Relaxed structures: Zr3Ti3SiAs2

In Zr3Ti3SiAs2, every Ti atom was replaced by V, Nb or Ta. Each began in the structure of Zr3Ti3SiAs2, and the atoms and the lattice relaxed within its symmetry.

Zr3V3SiAs2 (P-62m), spin-polarized, relaxed in PBEsol:
{"group": "P-62m", "cell": {"a": 6.81, "c": 3.609}, "sites": [["As", "2d", "1/3", "2/3", 0.5], ["Si", "1a", 0, 0, 0], ["V", "3g", 0, 0.7559, 0.5], ["Zr", "3f", 0, 0.4058, 0]]}

Zr3Nb3SiAs2 (P-62m), relaxed in PBEsol:
{"group": "P-62m", "cell": {"a": 7.106, "c": 3.642}, "sites": [["As", "2d", "1/3", "2/3", 0.5], ["Nb", "3g", 0, 0.7488, 0.5], ["Si", "1a", 0, 0, 0], ["Zr", "3f", 0, 0.4053, 0]]}

Zr3Ta3SiAs2 (P-62m), relaxed in PBEsol:
{"group": "P-62m", "cell": {"a": 7.08, "c": 3.648}, "sites": [["As", "2d", "1/3", "2/3", 0.5], ["Si", "1a", 0, 0, 0], ["Ta", "3g", 0, 0.7507, 0.5], ["Zr", "3f", 0, 0.4066, 0]]}

Zr3V3SiAs2 (P-62m), held on the lattice of Zr3Ti3SiAs2, spin-polarized, relaxed in r2SCAN:
{"group": "P-62m", "cell": {"a": 6.959, "c": 3.78}, "sites": [["As", "2d", "1/3", "2/3", 0.5], ["Si", "1a", 0, 0, 0], ["V", "3g", 0, 0.7555, 0.5], ["Zr", "3f", 0, 0.4041, 0]]}

Zr3V3SiAs2 (P-62m), held on the lattice of Zr3Ti3SiAs2, spin-polarized, relaxed in PBEsol:
{"group": "P-62m", "cell": {"a": 6.903, "c": 3.741}, "sites": [["As", "2d", "1/3", "2/3", 0.5], ["Si", "1a", 0, 0, 0], ["V", "3g", 0, 0.7587, 0.5], ["Zr", "3f", 0, 0.406, 0]]}
